Relaxed surfaces of IrZnCu2 (P4/nmm)

Miller indices refer to the conventional cell with roughly a = 2.7 Å, c = 13.8 Å. A slab's termination, or an adsorbate's site, needn't be the most stable one. Unless it was free, the lattice is the bulk crystal's, which may come from another functional.

A (104) slab (16 Cu, 8 Ir and 8 Zn atoms), relaxed in RPBE:
32
Lattice="2.7411 0 0 0 18.1508 0 0 0 21.0801" pbc="T T F"
Zn 0.685 8.851 7.016
Zn 2.056 15.721 7.101
Cu 2.056 6.517 7.272
Ir 2.056 11.173 7.268
Ir 0.685 13.443 7.263
Cu 2.056 2.057 7.435
Cu 0.685 4.281 7.41
Cu 0.685 17.98 7.429
Zn 0.685 7.214 9.378
Ir 2.056 9.537 9.433
Ir 0.685 11.852 9.446
Zn 2.056 14.205 9.443
Cu 2.056 0.485 9.497
Cu 0.685 2.695 9.498
Cu 2.056 4.924 9.455
Cu 0.685 16.433 9.496
Cu 0.685 1.107 11.583
Cu 2.056 3.31 11.584
Zn 0.685 5.538 11.637
Ir 2.056 7.891 11.634
Ir 0.685 10.206 11.647
Cu 0.685 14.819 11.625
Cu 2.056 17.048 11.582
Zn 2.056 12.529 11.702
Cu 0.685 17.686 13.645
Cu 2.056 1.764 13.651
Cu 2.056 15.462 13.67
Ir 2.056 6.3 13.817
Ir 0.685 8.57 13.813
Cu 0.685 13.226 13.808
Zn 0.685 4.022 13.979
Zn 2.056 10.892 14.064

A (104) slab with O added as an adsorbate (48 Cu, 24 Ir, 1 O and 24 Zn atoms), relaxed in RPBE with the first 48 atoms held:
97
Lattice="8.2234 0 0 0 18.1508 0 0 0 21.0801" pbc="T T F"
Zn 0.685 8.851 5.766
Zn 3.426 8.851 5.766
Zn 6.168 8.851 5.766
Zn 2.056 15.721 5.851
Zn 4.797 15.721 5.851
Zn 7.538 15.721 5.851
Cu 2.056 6.517 6.022
Cu 4.797 6.517 6.022
Cu 7.538 6.517 6.022
Ir 2.056 11.173 6.018
Ir 4.797 11.173 6.018
Ir 7.538 11.173 6.018
Ir 0.685 13.443 6.013
Ir 3.426 13.443 6.013
Ir 6.168 13.443 6.013
Cu 2.056 2.057 6.185
Cu 4.797 2.057 6.185
Cu 7.538 2.057 6.185
Cu 0.685 4.281 6.16
Cu 3.426 4.281 6.16
Cu 6.168 4.281 6.16
Cu 0.685 17.98 6.179
Cu 3.426 17.98 6.179
Cu 6.168 17.98 6.179
Zn 0.685 7.214 8.128
Zn 3.426 7.214 8.128
Zn 6.168 7.214 8.128
Cu 2.056 0.485 8.247
Cu 4.797 0.485 8.247
Cu 7.538 0.485 8.247
Cu 0.685 2.695 8.248
Cu 3.426 2.695 8.248
Cu 6.168 2.695 8.248
Cu 2.056 4.924 8.205
Cu 4.797 4.924 8.205
Cu 7.538 4.924 8.205
Ir 2.056 9.537 8.183
Ir 4.797 9.537 8.183
Ir 7.538 9.537 8.183
Ir 0.685 11.852 8.196
Ir 3.426 11.852 8.196
Ir 6.168 11.852 8.196
Zn 2.056 14.205 8.193
Zn 4.797 14.205 8.193
Zn 7.538 14.205 8.193
Cu 0.685 16.433 8.246
Cu 3.426 16.433 8.246
Cu 6.168 16.433 8.246
Cu 0.685 1.124 10.331
Cu 3.427 1.119 10.329
Cu 6.167 1.119 10.329
Cu 2.056 3.314 10.331
Cu 4.797 3.309 10.326
Cu 7.538 3.314 10.331
Cu 2.05 17.07 10.32
Cu 4.797 17.062 10.328
Cu 7.544 17.07 10.32
Zn 0.685 5.528 10.379
Zn 3.435 5.522 10.377
Zn 6.159 5.522 10.377
Ir 2.069 7.877 10.367
Ir 4.797 7.889 10.369
Ir 7.525 7.877 10.367
Ir 0.685 10.175 10.402
Ir 3.415 10.207 10.413
Ir 6.179 10.207 10.413
Zn 4.797 12.521 10.427
Cu 0.685 14.806 10.408
Cu 3.42 14.836 10.364
Cu 6.174 14.836 10.364
Zn 2.043 12.51 10.481
Zn 7.551 12.51 10.481
Cu 2.058 1.772 12.405
Cu 4.797 1.773 12.405
Cu 7.536 1.772 12.405
Cu 2.082 15.54 12.408
Cu 7.512 15.54 12.408
Cu 4.797 15.554 12.425
Cu 0.685 17.723 12.395
Cu 3.425 17.729 12.394
Cu 6.169 17.729 12.394
Ir 2.074 6.249 12.548
Ir 7.52 6.249 12.548
Ir 0.685 8.465 12.528
Cu 3.511 13.327 12.499
Cu 6.083 13.327 12.499
Ir 4.797 6.275 12.556
Ir 3.423 8.54 12.561
Ir 6.171 8.54 12.561
Cu 0.685 13.399 12.582
Zn 0.685 3.997 12.748
Zn 3.434 3.992 12.747
Zn 6.159 3.992 12.747
Zn 4.797 10.899 12.758
Zn 2.077 10.723 13.051
Zn 7.517 10.723 13.051
O 0.685 11.9 13.773

A (104) slab with O added as an adsorbate (48 Cu, 24 Ir, 1 O and 24 Zn atoms), relaxed in RPBE with the first 48 atoms held:
97
Lattice="8.2234 0 0 0 18.1508 0 0 0 21.0801" pbc="T T F"
Zn 0.685 8.851 5.766
Zn 3.426 8.851 5.766
Zn 6.168 8.851 5.766
Zn 2.056 15.721 5.851
Zn 4.797 15.721 5.851
Zn 7.538 15.721 5.851
Cu 2.056 6.517 6.022
Cu 4.797 6.517 6.022
Cu 7.538 6.517 6.022
Ir 2.056 11.173 6.018
Ir 4.797 11.173 6.018
Ir 7.538 11.173 6.018
Ir 0.685 13.443 6.013
Ir 3.426 13.443 6.013
Ir 6.168 13.443 6.013
Cu 2.056 2.057 6.185
Cu 4.797 2.057 6.185
Cu 7.538 2.057 6.185
Cu 0.685 4.281 6.16
Cu 3.426 4.281 6.16
Cu 6.168 4.281 6.16
Cu 0.685 17.98 6.179
Cu 3.426 17.98 6.179
Cu 6.168 17.98 6.179
Zn 0.685 7.214 8.128
Zn 3.426 7.214 8.128
Zn 6.168 7.214 8.128
Cu 2.056 0.485 8.247
Cu 4.797 0.485 8.247
Cu 7.538 0.485 8.247
Cu 0.685 2.695 8.248
Cu 3.426 2.695 8.248
Cu 6.168 2.695 8.248
Cu 2.056 4.924 8.205
Cu 4.797 4.924 8.205
Cu 7.538 4.924 8.205
Ir 2.056 9.537 8.183
Ir 4.797 9.537 8.183
Ir 7.538 9.537 8.183
Ir 0.685 11.852 8.196
Ir 3.426 11.852 8.196
Ir 6.168 11.852 8.196
Zn 2.056 14.205 8.193
Zn 4.797 14.205 8.193
Zn 7.538 14.205 8.193
Cu 0.685 16.433 8.246
Cu 3.426 16.433 8.246
Cu 6.168 16.433 8.246
Cu 2.047 3.292 10.334
Cu 4.806 3.292 10.334
Cu 7.538 3.3 10.326
Cu 2.051 17.033 10.321
Cu 4.802 17.033 10.321
Cu 7.538 17.029 10.307
Cu 0.713 1.095 10.356
Cu 3.426 1.097 10.353
Cu 6.14 1.095 10.356
Zn 0.693 5.539 10.383
Zn 6.16 5.539 10.383
Ir 2.06 7.887 10.375
Ir 4.793 7.887 10.375
Ir 7.538 7.886 10.376
Ir 0.687 10.2 10.393
Ir 3.426 10.199 10.396
Ir 6.166 10.2 10.393
Cu 0.682 14.804 10.368
Cu 3.426 14.807 10.373
Cu 6.17 14.804 10.368
Zn 3.426 5.49 10.468
Zn 2.056 12.524 10.454
Zn 4.797 12.524 10.454
Zn 7.538 12.521 10.454
Cu 7.538 1.745 12.385
Cu 2.046 15.421 12.419
Cu 4.807 15.421 12.419
Cu 7.538 15.419 12.42
Cu 0.657 17.627 12.375
Cu 3.426 17.589 12.359
Cu 6.196 17.627 12.375
Cu 1.957 1.691 12.495
Cu 4.896 1.691 12.495
Ir 2.037 6.309 12.588
Ir 4.816 6.309 12.588
Ir 7.538 6.32 12.571
Ir 0.686 8.575 12.557
Ir 3.426 8.563 12.558
Ir 6.166 8.575 12.557
Cu 0.685 13.202 12.563
Cu 3.426 13.204 12.565
Cu 6.168 13.202 12.563
Zn 0.66 4.042 12.683
Zn 6.192 4.042 12.683
Zn 2.058 10.887 12.819
Zn 4.795 10.887 12.819
Zn 7.538 10.893 12.818
Zn 3.426 4.19 13.215
O 3.426 2.306 13.592

A (104) slab (48 Cu, 24 Ir and 24 Zn atoms), relaxed in RPBE with the first 48 atoms held:
96
Lattice="8.2234 0 0 0 18.1508 0 0 0 21.0801" pbc="T T F"
Zn 0.685 8.851 5.766
Zn 3.426 8.851 5.766
Zn 6.168 8.851 5.766
Zn 2.056 15.721 5.851
Zn 4.797 15.721 5.851
Zn 7.538 15.721 5.851
Cu 2.056 6.517 6.022
Cu 4.797 6.517 6.022
Cu 7.538 6.517 6.022
Ir 2.056 11.173 6.018
Ir 4.797 11.173 6.018
Ir 7.538 11.173 6.018
Ir 0.685 13.443 6.013
Ir 3.426 13.443 6.013
Ir 6.168 13.443 6.013
Cu 2.056 2.057 6.185
Cu 4.797 2.057 6.185
Cu 7.538 2.057 6.185
Cu 0.685 4.281 6.16
Cu 3.426 4.281 6.16
Cu 6.168 4.281 6.16
Cu 0.685 17.98 6.179
Cu 3.426 17.98 6.179
Cu 6.168 17.98 6.179
Zn 0.685 7.214 8.128
Zn 3.426 7.214 8.128
Zn 6.168 7.214 8.128
Cu 2.056 0.485 8.247
Cu 4.797 0.485 8.247
Cu 7.538 0.485 8.247
Cu 0.685 2.695 8.248
Cu 3.426 2.695 8.248
Cu 6.168 2.695 8.248
Cu 2.056 4.924 8.205
Cu 4.797 4.924 8.205
Cu 7.538 4.924 8.205
Ir 2.056 9.537 8.183
Ir 4.797 9.537 8.183
Ir 7.538 9.537 8.183
Ir 0.685 11.852 8.196
Ir 3.426 11.852 8.196
Ir 6.168 11.852 8.196
Zn 2.056 14.205 8.193
Zn 4.797 14.205 8.193
Zn 7.538 14.205 8.193
Cu 0.685 16.433 8.246
Cu 3.426 16.433 8.246
Cu 6.168 16.433 8.246
Cu 0.685 1.107 10.335
Cu 3.426 1.107 10.335
Cu 6.168 1.107 10.335
Cu 2.056 3.308 10.332
Cu 4.797 3.308 10.332
Cu 7.538 3.308 10.332
Cu 2.056 17.047 10.33
Cu 4.797 17.047 10.33
Cu 7.538 17.047 10.33
Zn 0.685 5.533 10.388
Zn 3.426 5.533 10.388
Zn 6.168 5.533 10.389
Ir 2.056 7.888 10.386
Ir 4.797 7.885 10.386
Ir 7.538 7.885 10.386
Ir 0.686 10.2 10.397
Ir 3.426 10.2 10.397
Ir 6.168 10.201 10.397
Cu 0.685 14.817 10.377
Cu 3.427 14.817 10.377
Cu 6.168 14.818 10.376
Zn 2.056 12.528 10.453
Zn 4.797 12.527 10.452
Zn 7.539 12.527 10.452
Cu 2.056 1.764 12.403
Cu 4.797 1.764 12.403
Cu 7.538 1.764 12.403
Cu 2.056 15.465 12.423
Cu 4.798 15.465 12.423
Cu 7.537 15.465 12.423
Cu 0.685 17.688 12.395
Cu 3.427 17.688 12.395
Cu 6.168 17.688 12.395
Ir 2.056 6.295 12.567
Ir 4.797 6.296 12.57
Ir 7.538 6.296 12.57
Ir 0.685 8.567 12.561
Ir 3.426 8.567 12.561
Ir 6.168 8.567 12.561
Cu 0.685 13.23 12.559
Cu 3.426 13.23 12.559
Cu 6.168 13.228 12.556
Zn 0.685 4.018 12.738
Zn 3.427 4.018 12.738
Zn 6.168 4.018 12.736
Zn 2.056 10.892 12.811
Zn 4.797 10.892 12.811
Zn 7.538 10.892 12.811

A (104) slab with CO added as an adsorbate (1 C, 48 Cu, 24 Ir, 1 O and 24 Zn atoms), relaxed in RPBE with the first 48 atoms held:
98
Lattice="8.2234 0 0 0 18.1508 0 0 0 21.0801" pbc="T T F"
Zn 0.685 8.851 5.766
Zn 3.426 8.851 5.766
Zn 6.168 8.851 5.766
Zn 2.056 15.721 5.851
Zn 4.797 15.721 5.851
Zn 7.538 15.721 5.851
Cu 2.056 6.517 6.022
Cu 4.797 6.517 6.022
Cu 7.538 6.517 6.022
Ir 2.056 11.173 6.018
Ir 4.797 11.173 6.018
Ir 7.538 11.173 6.018
Ir 0.685 13.443 6.013
Ir 3.426 13.443 6.013
Ir 6.168 13.443 6.013
Cu 2.056 2.057 6.185
Cu 4.797 2.057 6.185
Cu 7.538 2.057 6.185
Cu 0.685 4.281 6.16
Cu 3.426 4.281 6.16
Cu 6.168 4.281 6.16
Cu 0.685 17.98 6.179
Cu 3.426 17.98 6.179
Cu 6.168 17.98 6.179
Zn 0.685 7.214 8.128
Zn 3.426 7.214 8.128
Zn 6.168 7.214 8.128
Cu 2.056 0.485 8.247
Cu 4.797 0.485 8.247
Cu 7.538 0.485 8.247
Cu 0.685 2.695 8.248
Cu 3.426 2.695 8.248
Cu 6.168 2.695 8.248
Cu 2.056 4.924 8.205
Cu 4.797 4.924 8.205
Cu 7.538 4.924 8.205
Ir 2.056 9.537 8.183
Ir 4.797 9.537 8.183
Ir 7.538 9.537 8.183
Ir 0.685 11.852 8.196
Ir 3.426 11.852 8.196
Ir 6.168 11.852 8.196
Zn 2.056 14.205 8.193
Zn 4.797 14.205 8.193
Zn 7.538 14.205 8.193
Cu 0.685 16.433 8.246
Cu 3.426 16.433 8.246
Cu 6.168 16.433 8.246
Cu 0.684 1.107 10.33
Cu 3.427 1.107 10.33
Cu 6.168 1.121 10.331
Cu 2.056 3.317 10.33
Cu 4.786 3.326 10.327
Cu 7.55 3.326 10.327
Cu 2.056 17.05 10.33
Cu 4.799 17.052 10.329
Cu 7.536 17.052 10.329
Zn 6.168 5.543 10.395
Zn 0.706 5.565 10.428
Zn 3.406 5.565 10.428
Ir 2.056 7.872 10.387
Ir 4.782 7.882 10.386
Ir 7.553 7.882 10.386
Ir 0.693 10.191 10.401
Ir 3.419 10.191 10.401
Ir 6.168 10.198 10.391
Zn 2.056 12.529 10.449
Cu 0.685 14.82 10.375
Cu 3.427 14.82 10.375
Cu 6.168 14.82 10.375
Zn 4.797 12.525 10.451
Zn 7.538 12.525 10.451
Cu 2.056 1.767 12.393
Cu 4.8 1.762 12.399
Cu 7.535 1.762 12.399
Cu 2.056 15.468 12.421
Cu 4.798 15.468 12.421
Cu 7.537 15.468 12.421
Cu 0.685 17.689 12.393
Cu 3.426 17.689 12.393
Cu 6.168 17.691 12.391
Ir 6.168 8.58 12.549
Ir 4.817 6.309 12.587
Ir 7.518 6.309 12.587
Ir 0.669 8.579 12.566
Ir 3.443 8.579 12.566
Cu 0.686 13.234 12.552
Cu 3.426 13.234 12.552
Cu 6.168 13.232 12.55
Zn 0.657 4.003 12.682
Zn 3.456 4.003 12.682
Zn 6.168 4.016 12.742
Zn 2.056 10.901 12.807
Zn 4.797 10.899 12.806
Zn 7.538 10.899 12.807
Ir 2.056 6.312 12.892
C 2.059 6.04 14.712
O 2.06 5.915 15.871

A (104) slab with CO added as an adsorbate (1 C, 48 Cu, 24 Ir, 1 O and 24 Zn atoms), relaxed in RPBE with the first 48 atoms held:
98
Lattice="8.2234 0 0 0 18.1508 0 0 0 21.0801" pbc="T T F"
Zn 0.685 8.851 5.766
Zn 3.426 8.851 5.766
Zn 6.168 8.851 5.766
Zn 2.056 15.721 5.851
Zn 4.797 15.721 5.851
Zn 7.538 15.721 5.851
Cu 2.056 6.517 6.022
Cu 4.797 6.517 6.022
Cu 7.538 6.517 6.022
Ir 2.056 11.173 6.018
Ir 4.797 11.173 6.018
Ir 7.538 11.173 6.018
Ir 0.685 13.443 6.013
Ir 3.426 13.443 6.013
Ir 6.168 13.443 6.013
Cu 2.056 2.057 6.185
Cu 4.797 2.057 6.185
Cu 7.538 2.057 6.185
Cu 0.685 4.281 6.16
Cu 3.426 4.281 6.16
Cu 6.168 4.281 6.16
Cu 0.685 17.98 6.179
Cu 3.426 17.98 6.179
Cu 6.168 17.98 6.179
Zn 0.685 7.214 8.128
Zn 3.426 7.214 8.128
Zn 6.168 7.214 8.128
Cu 2.056 0.485 8.247
Cu 4.797 0.485 8.247
Cu 7.538 0.485 8.247
Cu 0.685 2.695 8.248
Cu 3.426 2.695 8.248
Cu 6.168 2.695 8.248
Cu 2.056 4.924 8.205
Cu 4.797 4.924 8.205
Cu 7.538 4.924 8.205
Ir 2.056 9.537 8.183
Ir 4.797 9.537 8.183
Ir 7.538 9.537 8.183
Ir 0.685 11.852 8.196
Ir 3.426 11.852 8.196
Ir 6.168 11.852 8.196
Zn 2.056 14.205 8.193
Zn 4.797 14.205 8.193
Zn 7.538 14.205 8.193
Cu 0.685 16.433 8.246
Cu 3.426 16.433 8.246
Cu 6.168 16.433 8.246
Cu 0.685 1.106 10.332
Cu 3.429 1.11 10.329
Cu 6.165 1.11 10.329
Cu 2.052 3.319 10.326
Cu 4.797 3.326 10.339
Cu 7.542 3.319 10.326
Ir 2.035 7.878 10.35
Ir 7.559 7.878 10.35
Cu 4.797 17.047 10.327
Cu 2.057 17.05 10.33
Cu 7.537 17.05 10.33
Zn 3.417 5.549 10.411
Zn 6.177 5.549 10.411
Ir 4.797 7.888 10.384
Ir 0.685 10.195 10.407
Ir 3.423 10.195 10.398
Ir 6.171 10.195 10.398
Cu 0.685 14.82 10.374
Cu 3.426 14.817 10.373
Cu 6.168 14.817 10.373
Zn 0.685 5.573 10.493
Zn 2.054 12.526 10.45
Zn 4.797 12.521 10.452
Zn 7.54 12.526 10.45
Cu 2.075 1.748 12.399
Cu 7.519 1.748 12.399
Cu 4.797 1.762 12.401
Cu 2.057 15.461 12.42
Cu 4.797 15.457 12.419
Cu 7.537 15.461 12.42
Cu 0.685 17.682 12.391
Cu 3.431 17.68 12.391
Cu 6.163 17.68 12.391
Ir 0.685 8.603 12.547
Zn 0.685 3.925 12.642
Ir 4.797 6.288 12.586
Ir 3.433 8.561 12.552
Ir 6.161 8.561 12.552
Cu 0.685 13.229 12.553
Cu 3.427 13.223 12.553
Cu 6.167 13.223 12.553
Zn 3.434 4.006 12.789
Zn 6.16 4.006 12.789
Ir 2.079 6.294 12.766
Ir 7.515 6.294 12.766
Zn 2.061 10.892 12.81
Zn 4.797 10.879 12.805
Zn 7.533 10.892 12.81
C 0.685 6.184 14.241
O 0.685 6.124 15.431
